Relaxed structures: R3c BiAlO3(11-20) on I-42d CuInS2(110)

2 cells of BiAlO3(11-20) on 2 of CuInS2(110), with [2-201] along [1-10]; the film is strained by +3.3% and +2.1% in the plane and −1.0% along its normal. The learned potential PET-MAD placed the film on the substrate, for up to three pairs of terminations. DFT then relaxed up to 6 Å on each side of the interface, with the rest of the substrate held and the rest of the film rigid, and the same atoms of each slab alone.

The interface (28 Al, 28 Bi, 24 Cu, 24 In, 84 O and 48 S atoms), relaxed in r2SCAN+rVV10:
236
Lattice="4.4591 6.3681 0 -9.0945 6.3681 0 0 0 56" pbc="T T F"
S 1.046 3.769 7.179
S -1.272 10.137 7.179
S -1.075 0.843 7.303
S -3.393 7.211 7.303
In -5.427 5.997 7.911
In 1.35 5.997 7.911
Cu -0.854 2.984 7.979
Cu -3.172 9.352 7.979
Cu -4.719 3.312 9.161
Cu 2.058 3.312 9.161
S -2.435 3.916 9.248
S -4.753 10.284 9.248
In -9.027 6.399 9.328
In -2.251 6.399 9.328
S -6.765 7.344 9.468
S 0.012 7.344 9.468
S -5.639 4.064 11.153
S 1.138 4.064 11.153
In -1.183 3.179 11.263
Cu -5.688 6.367 11.263
Cu 1.089 6.367 11.263
In -3.501 9.547 11.263
S -3.504 7.072 11.388
S 3.273 7.072 11.388
S -6.908 7.072 13.099
S -0.131 7.072 13.099
Cu 0 0 13.212
In -4.547 3.184 13.212
In 2.229 3.184 13.212
Cu -2.318 6.368 13.212
S -2.231 4.072 13.325
S -4.549 10.441 13.325
S -1.072 0.888 15.043
S -3.39 7.256 15.043
Cu -1.159 3.184 15.156
In -5.706 6.368 15.156
In 1.071 6.368 15.156
Cu -3.477 9.552 15.156
S 1.028 3.888 15.269
S -1.29 10.256 15.269
S -2.36 3.888 16.986
S -4.678 10.256 16.986
In 0 0 17.099
Cu -4.547 3.184 17.099
Cu 2.23 3.184 17.099
In -2.318 6.368 17.099
S -6.778 7.256 17.212
S -0.001 7.257 17.212
S -5.619 4.072 18.93
S 1.157 4.073 18.93
In -1.159 3.184 19.043
Cu -5.706 6.368 19.043
Cu 1.071 6.368 19.043
In -3.477 9.552 19.043
S -3.519 7.072 19.156
S 3.257 7.072 19.156
S -6.908 7.072 20.873
S -0.131 7.072 20.873
Cu 0 0 20.986
In -4.547 3.184 20.986
In 2.23 3.184 20.986
Cu -2.318 6.368 20.986
S -2.231 4.072 21.099
S -4.549 10.441 21.099
S -1.072 0.888 22.817
S -3.39 7.256 22.817
Cu -1.159 3.184 22.93
In -5.706 6.368 22.93
In 1.071 6.368 22.93
Cu -3.477 9.552 22.93
S 1.028 3.888 23.043
S -1.29 10.256 23.043
S -2.364 3.91 24.748
Cu -6.83 9.555 24.845
S -4.654 10.263 24.771
In -9.087 6.376 24.882
In -2.307 6.397 24.883
Cu -0.076 9.537 24.852
S -6.766 7.268 24.993
S 0.021 7.256 25.009
S 1.172 4.144 26.635
S -5.611 4.112 26.657
In -1.112 3.192 26.76
Cu -5.686 6.407 26.845
Cu 1.049 6.445 26.925
S -3.494 7.102 26.943
S 3.271 7.094 26.945
In -3.46 9.584 26.851
In -6.817 9.477 28.557
In -0.042 9.491 28.607
Cu -9.027 6.392 28.725
Cu -2.154 6.398 28.675
S -6.835 7.017 28.731
S -2.184 4.1 28.803
S -0.008 7.068 28.836
S -4.565 10.468 28.892
O 1.202 3.771 30.238
O -5.329 4.143 30.278
O -3.41 6.987 30.255
O -1.046 1.026 30.402
Bi -5.284 6.275 30.936
Bi -0.708 3.121 31.175
Bi 1.484 6.553 31.444
O 3.168 5.076 31.562
O -1.438 8.272 31.586
Al -0.117 0.248 31.816
Al -4.664 3.445 31.847
Al 2.121 3.576 31.818
Al -2.47 6.67 31.785
Bi -3.195 9.555 31.762
O 0.946 1.817 31.905
O -3.543 4.99 31.959
O 0.864 4.421 32.759
O -3.636 7.638 32.825
O 0.895 8.723 32.751
O -3.671 11.996 32.838
O -1.487 10.463 32.95
O -1.341 5.969 33
O 3.085 7.244 32.995
O -5.902 9.115 32.974
O -1.425 3.517 34.104
Al -2.327 1.856 34.214
Al -0.109 4.983 34.179
Al -6.859 5.075 34.214
O -5.96 6.707 34.173
Al -4.689 8.162 34.227
Bi -3.124 4.908 34.268
Bi -0.906 7.977 34.286
Bi -7.667 8.107 34.252
O -3.72 9.855 34.339
Bi -5.44 11.269 34.288
O 0.841 6.663 34.441
O -3.665 2.788 35.375
O -8.222 5.953 35.403
O 0.85 4.052 35.498
O -3.689 7.261 35.523
O -1.392 5.734 35.57
O -5.938 8.921 35.568
O -1.38 1.206 35.705
O -5.938 4.39 35.7
O 3.105 5.09 36.693
O -1.443 8.274 36.693
Al -0.059 0.266 36.868
Bi -0.841 3.41 36.855
Al 2.169 3.449 36.87
Al -4.606 3.45 36.868
Bi -5.389 6.594 36.855
Al -2.378 6.633 36.87
Bi 1.387 6.589 36.885
Bi -3.16 9.774 36.885
O 0.869 1.91 37.047
O -3.678 5.094 37.047
O 0.852 4.383 38.05
O -3.696 7.567 38.05
O 0.828 8.813 38.129
O -3.719 11.997 38.129
O -1.422 5.972 38.335
O 3.103 7.225 38.255
O -5.969 9.156 38.335
O -1.444 10.409 38.255
O -1.399 3.498 39.341
O -5.946 6.682 39.341
Al -2.334 1.857 39.519
Al -6.881 5.041 39.519
Bi -3.116 4.997 39.534
Al -0.103 5.042 39.517
Bi -7.663 8.181 39.534
Al -4.65 8.226 39.517
Bi -0.885 8.186 39.504
Bi -5.433 11.37 39.504
O 0.825 6.686 39.696
O -3.722 9.87 39.696
O -3.652 2.79 40.699
O -8.199 5.975 40.699
O 0.872 4.037 40.777
O -3.675 7.221 40.777
O -1.4 5.633 40.904
O -5.947 8.817 40.904
O -1.378 1.196 40.984
O -5.925 4.38 40.984
O 3.105 5.09 41.989
O -1.443 8.274 41.989
Al -0.059 0.266 42.165
Bi -0.841 3.41 42.152
Al 2.169 3.449 42.167
Al -4.606 3.45 42.165
Bi -5.389 6.594 42.152
Al -2.378 6.633 42.167
Bi 1.387 6.589 42.182
Bi -3.16 9.774 42.182
O 0.869 1.91 42.344
O -3.678 5.094 42.344
O 0.852 4.383 43.347
O -3.696 7.567 43.347
O -3.607 2.567 43.464
O -8.155 5.752 43.464
O 3.098 7.24 43.54
O -1.45 10.424 43.54
O -1.45 5.948 43.664
O -5.997 9.132 43.664
O -1.405 3.462 44.568
O -5.952 6.646 44.568
Bi -3.154 4.795 44.659
Bi -7.701 7.979 44.659
Al -0.102 5.025 44.823
Bi -0.865 8.128 44.794
Al -4.649 8.209 44.823
Bi -5.412 11.312 44.794
Al -2.301 1.786 44.889
Al -6.848 4.969 44.889
O 0.832 6.682 44.936
O -3.715 9.866 44.936
O 0.78 3.879 45.981
O -3.767 7.063 45.981
O -3.568 2.742 46.079
O -8.115 5.926 46.079
O -1.26 1.248 46.297
O -5.807 4.432 46.297
O -1.282 5.466 46.312
O -5.829 8.65 46.312
O 3.071 4.882 47.005
O -1.476 8.066 47.005
Al 2.091 3.368 47.189
Al -2.457 6.552 47.189
Al 0.052 0.48 47.302
Al -4.495 3.664 47.302
O 1.035 1.918 47.621
Bi -0.673 3.466 47.554
O -3.512 5.102 47.621
Bi -5.22 6.651 47.554
Bi 1.773 6.319 47.96
Bi -2.774 9.503 47.96
O 1.123 4.29 48.541
O -3.424 7.474 48.541
O 3.616 6.683 48.813
O -0.931 9.867 48.813

The strained slab of R3c BiAlO3(11-20) alone (28 Al, 28 Bi and 84 O atoms), relaxed in r2SCAN+rVV10:
140
Lattice="4.4591 6.3681 0 -9.0945 6.3681 0 0 0 32" pbc="T T F"
O 1.406 3.516 6.712
O -3.141 6.7 6.712
O -1.088 1.123 6.997
O -5.635 4.306 6.997
Bi -0.421 3.15 7.593
Bi -4.969 6.333 7.592
O 3.319 5.101 7.907
O -1.228 8.284 7.907
Bi 1.595 6.668 7.987
Bi -2.952 9.851 7.987
Al 2.331 3.666 8.209
Al -2.217 6.849 8.209
Al -0.097 0.183 8.329
Al -4.645 3.367 8.329
O 0.883 1.694 8.517
O -3.664 4.878 8.518
O 1.024 4.414 9.238
O -3.523 7.598 9.238
O 1.014 8.65 9.191
O -3.534 11.834 9.191
O -1.282 5.913 9.422
O -5.829 9.098 9.423
O 3.068 7.05 9.563
O -1.48 10.233 9.563
O -1.353 3.494 10.588
Al -0.023 4.97 10.629
O -5.901 6.678 10.587
Al -4.571 8.153 10.629
Al -2.285 1.838 10.704
Bi -3.044 4.937 10.713
Al -6.832 5.022 10.704
Bi -7.591 8.121 10.712
Bi -0.888 7.968 10.861
Bi -5.435 11.153 10.861
O 0.871 6.652 10.95
O -3.677 9.836 10.951
O -3.648 2.774 11.842
O -8.195 5.959 11.842
O 0.904 4.064 11.986
O -1.341 5.761 12.044
O -3.643 7.248 11.986
O -5.888 8.944 12.044
O -1.351 1.219 12.209
O -5.898 4.403 12.209
O 3.143 5.089 13.175
O -1.405 8.274 13.175
Bi -0.803 3.409 13.337
Bi -5.351 6.593 13.337
Al -0.021 0.266 13.35
Al -4.568 3.45 13.35
Al 2.207 3.449 13.352
Al -2.34 6.633 13.352
Bi 1.425 6.589 13.368
Bi -3.122 9.773 13.368
O 0.907 1.909 13.529
O -3.64 5.093 13.529
O 0.89 4.382 14.533
O -3.658 7.566 14.533
O 0.866 8.812 14.611
O -3.681 11.996 14.611
O 3.142 7.224 14.738
O -1.406 10.408 14.738
O -1.384 5.971 14.817
O -5.931 9.155 14.817
O -1.361 3.497 15.823
O -5.908 6.681 15.823
Al -2.296 1.857 16.001
Al -6.843 5.041 16.001
Bi -3.078 4.997 16.016
Al -0.065 5.042 15.999
Bi -7.625 8.181 16.016
Al -4.612 8.226 15.999
Bi -0.847 8.185 15.986
Bi -5.395 11.369 15.986
O 0.863 6.685 16.178
O -3.684 9.869 16.178
O -3.614 2.79 17.181
O -8.161 5.974 17.181
O 0.91 4.036 17.259
O -3.637 7.22 17.259
O -1.362 5.632 17.386
O -5.909 8.816 17.386
O -1.34 1.195 17.466
O -5.887 4.379 17.466
O 3.143 5.089 18.471
O -1.405 8.274 18.471
Al -0.021 0.266 18.647
Al -4.568 3.45 18.647
Bi -0.803 3.409 18.634
Al 2.207 3.449 18.649
Bi -5.351 6.593 18.634
Al -2.34 6.633 18.649
Bi 1.425 6.589 18.664
Bi -3.122 9.773 18.664
O 0.907 1.909 18.826
O -3.64 5.093 18.826
O 0.89 4.382 19.829
O -3.658 7.566 19.829
O -3.569 2.567 19.946
O -8.117 5.751 19.946
O 3.135 7.24 20.022
O -1.412 10.424 20.022
O -1.412 5.947 20.146
O -5.959 9.132 20.146
O -1.367 3.461 21.05
O -5.914 6.645 21.05
Bi -3.116 4.794 21.141
Bi -7.663 7.978 21.141
Al -0.064 5.025 21.305
Bi -0.827 8.128 21.276
Al -4.611 8.209 21.305
Bi -5.374 11.312 21.276
Al -2.263 1.785 21.371
Al -6.811 4.969 21.371
O 0.87 6.681 21.418
O -3.677 9.866 21.418
O 0.818 3.878 22.463
O -3.729 7.063 22.463
O -3.53 2.741 22.561
O -8.077 5.925 22.561
O -1.222 1.248 22.779
O -5.769 4.432 22.779
O -1.244 5.465 22.794
O -5.791 8.649 22.794
O 3.109 4.881 23.487
O -1.438 8.065 23.487
Al 2.128 3.367 23.671
Al -2.419 6.551 23.671
Al 0.09 0.48 23.784
Al -4.457 3.664 23.784
Bi -0.635 3.466 24.036
Bi -5.182 6.65 24.036
O 1.073 1.918 24.103
O -3.474 5.102 24.103
Bi 1.811 6.318 24.442
Bi -2.736 9.502 24.442
O 1.161 4.289 25.023
O -3.386 7.473 25.023
O 3.654 6.683 25.295
O -0.893 9.867 25.295

The interface (28 Al, 28 Bi, 24 Cu, 24 In, 84 O and 48 S atoms), relaxed in r2SCAN+rVV10:
236
Lattice="4.4591 6.3681 0 -9.0945 6.3681 0 0 0 56" pbc="T T F"
S 1.046 3.769 7.164
S -1.272 10.137 7.164
S -1.075 0.843 7.288
S -3.393 7.211 7.288
In -5.427 5.997 7.896
In 1.35 5.997 7.896
Cu -0.854 2.984 7.964
Cu -3.172 9.352 7.964
Cu -4.719 3.312 9.146
Cu 2.058 3.312 9.146
S -2.435 3.916 9.233
S -4.753 10.284 9.233
In -9.027 6.399 9.313
In -2.251 6.399 9.313
S -6.765 7.344 9.453
S 0.012 7.344 9.453
S -5.639 4.064 11.138
S 1.138 4.064 11.138
In -1.183 3.179 11.248
Cu -5.688 6.367 11.248
Cu 1.089 6.367 11.248
In -3.501 9.547 11.248
S -3.504 7.072 11.373
S 3.273 7.072 11.373
S -6.908 7.072 13.084
S -0.131 7.072 13.084
Cu 0 0 13.197
In -4.547 3.184 13.197
In 2.229 3.184 13.197
Cu -2.318 6.368 13.197
S -2.231 4.072 13.31
S -4.549 10.441 13.31
S -1.072 0.888 15.028
S -3.39 7.256 15.028
Cu -1.159 3.184 15.141
In -5.706 6.368 15.141
In 1.071 6.368 15.141
Cu -3.477 9.552 15.141
S 1.028 3.888 15.253
S -1.29 10.256 15.253
S -2.36 3.888 16.971
S -4.678 10.256 16.971
In 0 0 17.084
Cu -4.547 3.184 17.084
Cu 2.23 3.184 17.084
In -2.318 6.368 17.084
S -6.778 7.256 17.197
S -0.001 7.257 17.197
S -5.619 4.072 18.915
S 1.157 4.073 18.915
In -1.159 3.184 19.028
Cu -5.706 6.368 19.028
Cu 1.071 6.368 19.028
In -3.477 9.552 19.028
S -3.519 7.072 19.14
S 3.257 7.072 19.14
S -6.908 7.072 20.858
S -0.131 7.072 20.858
Cu 0 0 20.971
In -4.547 3.184 20.971
In 2.23 3.184 20.971
Cu -2.318 6.368 20.971
S -2.231 4.072 21.084
S -4.549 10.441 21.084
S -1.072 0.888 22.802
S -3.39 7.256 22.802
Cu -1.159 3.184 22.915
In -5.706 6.368 22.915
In 1.071 6.368 22.915
Cu -3.477 9.552 22.915
S 1.028 3.888 23.028
S -1.29 10.256 23.028
S -2.362 3.884 24.746
S -4.682 10.254 24.742
Cu -6.859 9.54 24.844
Cu -0.078 9.54 24.84
In -9.09 6.369 24.863
In -2.311 6.366 24.859
S -6.77 7.255 24.985
S 0.007 7.256 24.984
S -5.638 4.103 26.635
S 1.125 4.108 26.633
In -1.162 3.166 26.801
In -3.468 9.531 26.786
Cu -5.706 6.403 26.854
Cu 1.064 6.407 26.858
S -3.497 7.062 26.924
S 3.271 7.067 26.926
In -6.861 9.517 28.594
In -0.118 9.528 28.63
Cu -2.227 6.347 28.699
Cu -9.009 6.37 28.702
S -6.843 7.046 28.737
S -0.071 7.05 28.746
S -2.265 4.057 28.828
S -4.571 10.445 28.793
O -5.452 4.063 30.301
O 1.41 4.072 30.273
O -3.387 6.934 30.305
O 3.367 6.919 30.321
Bi -5.315 6.236 30.905
Bi 1.454 6.223 30.901
Al -0.099 0.405 31.82
O 0.778 1.916 31.849
Bi -1.679 3.611 31.771
Al -2.437 6.815 31.822
Bi -4.009 9.956 31.764
Al 1.893 3.294 31.866
O -3.548 4.742 31.877
O -1.555 8.326 31.935
Al -0.391 9.685 31.88
O 3.245 4.795 31.956
O 1.051 8.712 32.539
O -7.946 5.646 32.567
O -5.786 8.751 32.615
O -1.281 5.679 32.666
O -3.738 7.162 33.022
O 0.951 4.213 33.087
O 3.167 7.173 33.128
O -5.72 4.201 33.209
O -3.678 9.702 33.986
O -1.416 3.338 34.089
Al -7.099 5.126 34.186
Al -0.293 5.153 34.191
Bi -3.941 5.322 34.241
Bi 2.788 5.293 34.243
Al 1.806 8.149 34.176
Al -4.938 8.167 34.184
O 0.908 6.525 34.344
Bi 0.487 2.162 34.387
Bi -1.782 8.523 34.395
O -5.874 6.516 34.469
O 0.747 4.108 35.55
O -3.609 7.477 35.516
O 0.602 8.893 35.457
O -3.928 12.039 35.451
O -1.475 1.071 35.642
O -1.401 5.764 35.601
O -5.948 8.965 35.587
O -1.75 10.417 35.687
O 0.907 1.756 36.705
O -3.64 4.94 36.705
Al -0.315 0.316 36.883
Al -4.862 3.499 36.883
Al 1.915 3.502 36.881
Bi -1.644 3.839 36.898
Al -2.632 6.686 36.881
Bi -6.191 7.023 36.898
Bi 0.59 7.025 36.868
Bi -3.958 10.209 36.868
O 3.142 4.935 37.06
O -1.405 8.12 37.06
O -3.534 2.581 38.063
O 0.637 4.074 38.141
O -8.081 5.765 38.063
O -3.91 7.258 38.141
O -1.263 0.988 38.348
O -5.81 4.172 38.348
O -1.633 5.669 38.268
O -6.181 8.853 38.268
O 0.863 6.532 39.354
O -3.684 9.716 39.354
Al -2.588 1.91 39.529
Bi 0.634 2.249 39.516
Al -7.135 5.094 39.529
Al -0.359 5.092 39.531
Bi -3.914 5.433 39.516
Bi 2.86 5.431 39.547
Al -4.906 8.276 39.531
Bi -1.688 8.615 39.547
O -1.361 3.343 39.708
O -5.908 6.527 39.708
O 0.969 4.173 40.712
O -3.578 7.357 40.712
O 0.593 8.85 40.79
O -3.955 12.034 40.79
O 2.87 7.261 40.916
O -1.677 10.445 40.916
O -1.307 5.764 40.996
O -5.855 8.948 40.996
O 0.907 1.756 42.002
O -3.64 4.94 42.002
Al -0.315 0.316 42.18
Al -4.862 3.499 42.18
Al 1.915 3.502 42.178
Bi -1.644 3.839 42.195
Al -2.632 6.686 42.178
Bi -6.191 7.023 42.195
Bi 0.59 7.025 42.165
Bi -3.958 10.209 42.165
O 3.142 4.935 42.357
O -1.405 8.12 42.357
O -3.534 2.581 43.36
O -8.081 5.765 43.36
O 0.75 4.111 43.492
O -3.798 7.295 43.492
O -1.251 1.008 43.639
O -5.798 4.192 43.639
O -1.633 5.63 43.585
O -6.18 8.814 43.585
O 0.764 6.542 44.508
O -3.783 9.726 44.508
Bi 2.632 5.314 44.656
Bi -1.915 8.498 44.656
Bi 0.552 2.167 44.769
Bi -3.995 5.351 44.769
Al -2.63 1.929 44.859
Al -7.177 5.113 44.859
O -1.327 3.328 45.022
Al -0.462 5.11 44.956
O -5.874 6.512 45.022
Al -5.009 8.294 44.956
O 0.996 4.379 46.108
O 2.582 7.056 46.105
O -3.551 7.563 46.108
O -1.965 10.24 46.105
O 0.656 8.8 46.273
O -3.892 11.984 46.273
O -1.206 5.977 46.438
O -5.753 9.161 46.438
O 0.4 1.788 46.977
O -4.147 4.972 46.977
Al 3.86 6.671 47.328
Al -0.687 9.855 47.328
Al 2.133 3.761 47.395
Al -2.414 6.945 47.395
Bi 0.699 7.014 47.493
Bi -3.848 10.198 47.493
O 3.329 5.022 47.865
O -1.219 8.207 47.865
Bi -0.762 3.177 48.129
Bi -5.309 6.361 48.129
O -1.466 1.252 48.646
O -6.013 4.436 48.646
O 1.168 3.5 48.823
O -3.379 6.684 48.823

The strained slab of R3c BiAlO3(11-20) alone (28 Al, 28 Bi and 84 O atoms), relaxed in r2SCAN+rVV10:
140
Lattice="4.4591 6.3681 0 -9.0945 6.3681 0 0 0 32" pbc="T T F"
O 1.217 4.228 6.704
O 3.446 6.676 6.686
O -3.34 7.415 6.708
O -1.109 9.863 6.689
Bi 1.518 6.196 7.198
Bi -3.036 9.383 7.204
O 1.064 1.769 7.834
O -3.484 4.952 7.832
Al -0.174 0.503 8.197
Al 1.73 3.453 8.234
Al -4.723 3.687 8.197
Bi -1.672 3.715 8.229
Al -2.82 6.637 8.233
Bi -6.218 6.9 8.227
O 2.675 5.053 8.631
O -1.873 8.236 8.63
O -3.476 2.741 9.16
O -8.022 5.926 9.161
O -1.555 5.634 9.278
O -6.101 8.818 9.278
O -1.253 1.238 9.448
O 0.422 3.929 9.411
O -5.801 4.422 9.449
O -4.127 7.111 9.412
O 0.901 6.525 10.585
Al 1.763 8.251 10.64
O -3.646 9.709 10.584
Al -2.784 11.436 10.64
Al -0.388 5.148 10.677
Al -4.936 8.331 10.677
Bi 2.746 5.336 10.804
Bi -1.801 8.52 10.804
Bi 0.402 2.162 10.857
Bi -4.145 5.345 10.857
O -1.472 3.385 10.959
O -6.019 6.568 10.962
O 0.941 4.195 11.915
O -3.606 7.379 11.916
O 0.604 8.836 11.989
O -3.943 12.02 11.989
O 2.968 7.325 12.055
O -1.58 10.509 12.056
O -1.323 5.808 12.161
O -5.87 8.992 12.161
O 0.891 1.769 13.193
O -3.656 4.953 13.193
Al -0.331 0.329 13.37
Al -4.878 3.513 13.37
Al 1.899 3.515 13.368
Bi -1.66 3.852 13.386
Al -2.648 6.699 13.368
Bi -6.207 7.036 13.386
Bi 0.573 7.039 13.356
Bi -3.974 10.223 13.356
O 3.126 4.949 13.547
O -1.421 8.133 13.547
O -3.55 2.594 14.551
O 0.621 4.087 14.629
O -8.098 5.778 14.551
O -3.927 7.271 14.629
O -1.279 1.001 14.835
O -5.827 4.186 14.835
O -1.649 5.682 14.756
O -6.197 8.866 14.756
O 0.847 6.545 15.841
O -3.7 9.729 15.841
Al -2.604 1.923 16.017
Bi 0.618 2.263 16.004
Al -7.151 5.107 16.017
Al -0.375 5.105 16.019
Bi -3.93 5.447 16.004
Bi 2.843 5.444 16.034
Al -4.922 8.289 16.019
Bi -1.704 8.629 16.034
O -1.377 3.357 16.196
O -5.924 6.541 16.196
O 0.953 4.186 17.199
O -3.594 7.37 17.199
O 0.577 8.863 17.277
O -3.971 12.047 17.277
O 2.854 7.274 17.404
O -1.694 10.458 17.404
O -1.324 5.778 17.484
O -5.871 8.962 17.484
O 0.891 1.769 18.49
O -3.656 4.953 18.49
Al -0.331 0.329 18.667
Al -4.878 3.513 18.667
Al 1.899 3.515 18.665
Bi -1.66 3.852 18.683
Al -2.648 6.699 18.665
Bi -6.207 7.036 18.683
Bi 0.573 7.039 18.652
Bi -3.974 10.223 18.652
O 3.126 4.949 18.844
O -1.421 8.133 18.844
O -3.55 2.594 19.848
O -8.098 5.778 19.848
O 0.734 4.124 19.98
O -3.814 7.308 19.98
O -1.267 1.021 20.127
O -5.814 4.205 20.127
O -1.649 5.644 20.073
O -6.196 8.828 20.073
O 0.748 6.555 20.995
O -3.799 9.739 20.995
Bi 2.616 5.327 21.143
Bi -1.931 8.511 21.143
Al -2.646 1.943 21.347
Bi 0.536 2.18 21.257
Al -7.193 5.127 21.347
Bi -4.011 5.364 21.257
Al -0.478 5.123 21.443
Al -5.025 8.307 21.443
O -1.343 3.341 21.51
O -5.891 6.525 21.51
O 0.98 4.393 22.596
O 2.566 7.069 22.593
O -3.567 7.577 22.596
O -1.981 10.253 22.593
O 0.639 8.813 22.761
O -3.908 11.997 22.761
O -1.222 5.991 22.926
O -5.769 9.175 22.926
O 0.384 1.801 23.465
O -4.163 4.985 23.465
Al 3.844 6.684 23.815
Al -0.704 9.868 23.815
Al 2.117 3.775 23.883
Al -2.43 6.959 23.883
Bi 0.683 7.028 23.98
Bi -3.865 10.212 23.98
O 3.313 5.036 24.353
O -1.235 8.22 24.353
Bi -0.778 3.19 24.617
Bi -5.325 6.374 24.617
O -1.482 1.265 25.133
O -6.03 4.449 25.133
O 1.152 3.513 25.31
O -3.395 6.697 25.31
